Relaxed structures: R-3m NaYS2(10-14) on Pm-3m SrTiO3(100)

1 cell of NaYS2(10-14) on 2 of SrTiO3(100), with [1-210] along [010]; the film is strained by −1.4% and −2.4% in the plane and +1.1% along its normal. The learned potential PET-MAD placed the film on the substrate, for up to three pairs of terminations. DFT then relaxed up to 6 Å on each side of the interface, with the rest of the substrate held and the rest of the film rigid, and the same atoms of each slab alone.

The interface (7 Na, 30 O, 14 S, 10 Sr, 10 Ti and 7 Y atoms), relaxed in r2SCAN+rVV10:
78
Lattice="3.902 0 0 0 7.804 0 0 0 50.4" pbc="T T F"
O 1.948 1.948 6.684
O 1.948 5.85 6.684
Sr 0.004 0.002 6.893
Sr 0.004 3.904 6.893
O 3.901 1.949 8.631
Ti 1.952 1.952 8.585
O 1.95 3.9 8.63
Ti 1.952 5.854 8.585
O 3.901 5.851 8.631
O 1.95 7.802 8.63
Sr 0.002 0.001 10.639
O 1.95 1.949 10.596
Sr 0.002 3.903 10.639
O 1.95 5.851 10.596
O 1.951 0 12.531
O 0 1.951 12.531
Ti 1.951 1.951 12.531
O 1.951 3.902 12.531
O 0 5.853 12.531
Ti 1.951 5.853 12.531
Sr 0 0 14.482
O 1.951 1.951 14.482
Sr 0 3.902 14.482
O 1.951 5.853 14.482
O 1.951 0 16.433
O 0 1.951 16.433
Ti 1.951 1.951 16.433
O 1.951 3.902 16.433
O 0 5.853 16.433
Ti 1.951 5.853 16.433
Sr 0 0 18.384
O 1.951 1.951 18.384
Sr 0 3.902 18.384
O 1.951 5.853 18.384
O 0.005 1.945 20.329
Ti 1.938 1.948 20.341
O 1.955 3.908 20.299
Ti 1.939 5.84 20.322
O 0.004 5.862 20.334
O 1.954 7.802 20.363
Sr 3.886 0.001 22.271
O 1.962 2.016 22.273
Sr 3.888 3.878 22.273
O 1.96 5.796 22.285
O 1.951 0 24.09
O 0.012 2.086 24.222
O 0.011 5.725 24.228
Ti 1.92 5.866 24.198
Ti 1.919 1.873 24.253
O 1.965 3.914 24.355
Y 3.897 3.884 26.013
Na 0.002 0.026 26.607
S 1.957 1.999 26.645
S 1.956 5.824 26.658
S 0.003 3.857 29.07
Na 1.952 1.852 29.428
Y 1.954 5.669 29.383
S 0.003 7.59 29.483
S 1.955 5.723 32.116
Na 0.003 3.7 32.207
Y 0.003 7.601 32.206
S 1.954 1.677 32.299
Y 1.954 1.712 35.05
S 0.004 7.638 34.96
S 0.003 3.592 35.143
Na 1.954 5.614 35.051
S 1.955 1.749 37.804
Y 0.003 3.627 37.894
Na 0.003 7.529 37.895
S 1.954 5.507 37.987
S 0.004 3.648 40.644
Na 1.954 1.648 40.762
Y 1.955 5.514 40.752
S 0.003 7.425 40.775
Y 0.005 7.558 43.424
S 1.957 5.636 43.489
Na 0.006 3.535 43.586
S 1.957 1.514 43.736

The strained slab of R-3m NaYS2(10-14) alone (7 Na, 14 S and 7 Y atoms), relaxed in r2SCAN+rVV10:
28
Lattice="3.902 0 0 0 7.804 0 0 0 30.72" pbc="T T F"
S 1.956 1.889 6.677
Na 0.005 7.678 6.823
S 1.956 5.574 6.914
Y 0.003 3.654 6.987
Na 1.954 1.76 9.638
S 0.003 3.788 9.636
Y 1.954 5.698 9.655
S 0.003 7.563 9.764
S 1.955 5.712 12.423
Na 0.003 3.688 12.514
Y 0.003 7.59 12.512
S 1.954 1.666 12.606
S 0.004 7.627 15.267
Y 1.954 1.701 15.357
S 0.003 3.58 15.45
Na 1.954 5.603 15.358
S 1.955 1.738 18.11
Y 0.003 3.615 18.201
Na 0.003 7.518 18.202
S 1.954 5.495 18.294
S 0.004 3.636 20.95
Na 1.954 1.636 21.069
Y 1.955 5.502 21.058
S 0.003 7.413 21.081
Y 0.005 7.546 23.731
S 1.957 5.624 23.796
Na 0.006 3.524 23.892
S 1.957 1.502 24.043

The interface (7 Na, 30 O, 14 S, 10 Sr, 10 Ti and 7 Y atoms), relaxed in r2SCAN+rVV10:
78
Lattice="3.902 0 0 0 7.804 0 0 0 50.4" pbc="T T F"
O 1.989 0.035 6.552
Ti 1.89 1.905 6.646
O 0.046 1.979 6.558
O 1.989 3.937 6.552
Ti 1.89 5.806 6.646
O 0.046 5.881 6.558
Sr 3.867 3.886 8.386
Sr 3.867 7.787 8.386
O 1.97 1.957 8.486
O 1.97 5.859 8.486
O 1.979 0.001 10.437
O 0.022 1.952 10.436
O 1.979 3.902 10.437
O 0.022 5.854 10.436
Ti 1.908 1.948 10.454
Ti 1.908 5.85 10.454
Sr 0 0 12.376
O 1.951 1.951 12.376
Sr 0 3.902 12.376
O 1.951 5.853 12.376
O 1.951 0 14.327
O 0 1.951 14.327
Ti 1.951 1.951 14.327
O 1.951 3.902 14.327
O 0 5.853 14.327
Ti 1.951 5.853 14.327
Sr 0 0 16.278
O 1.951 1.951 16.278
Sr 0 3.902 16.278
O 1.951 5.853 16.278
O 1.951 0 18.229
O 0 1.951 18.229
Ti 1.951 1.951 18.229
O 1.951 3.902 18.229
O 0 5.853 18.229
Ti 1.951 5.853 18.229
Sr 3.901 0.02 20.138
O 1.951 1.953 20.148
Sr 3.901 3.88 20.138
O 1.953 5.851 20.198
O 0.001 1.947 22.063
O 1.952 3.919 22.122
O 1.952 7.786 22.113
Ti 1.95 1.947 22.166
O 0.003 5.854 22.174
Ti 1.945 5.854 22.151
Sr 3.901 0.038 23.871
Sr 3.9 3.857 23.858
O 1.952 1.94 24.024
O 1.953 5.869 24.22
Y 1.952 5.809 26.527
Na 1.951 1.986 26.626
S 0.002 3.974 26.686
S 0.001 7.745 26.73
S 1.953 5.902 29.349
Na 0.002 3.883 29.512
Y 0.002 7.756 29.501
S 1.953 1.843 29.58
S 0.003 7.8 32.236
Y 1.953 1.874 32.326
Na 1.953 5.776 32.328
S 0.001 3.754 32.42
S 1.954 1.911 35.08
Y 0.002 3.789 35.17
Na 0.002 7.691 35.172
S 1.952 5.669 35.264
S 0.003 3.826 37.924
Na 1.953 1.802 38.016
Y 1.953 5.704 38.014
S 0.001 7.583 38.108
S 1.954 5.724 40.764
S 1.953 1.698 40.895
Na 0.001 3.724 40.882
Y 0.003 7.59 40.872
Y 1.954 1.83 43.544
S 0.004 7.712 43.61
Na 1.956 5.612 43.706
S 0.005 3.59 43.856
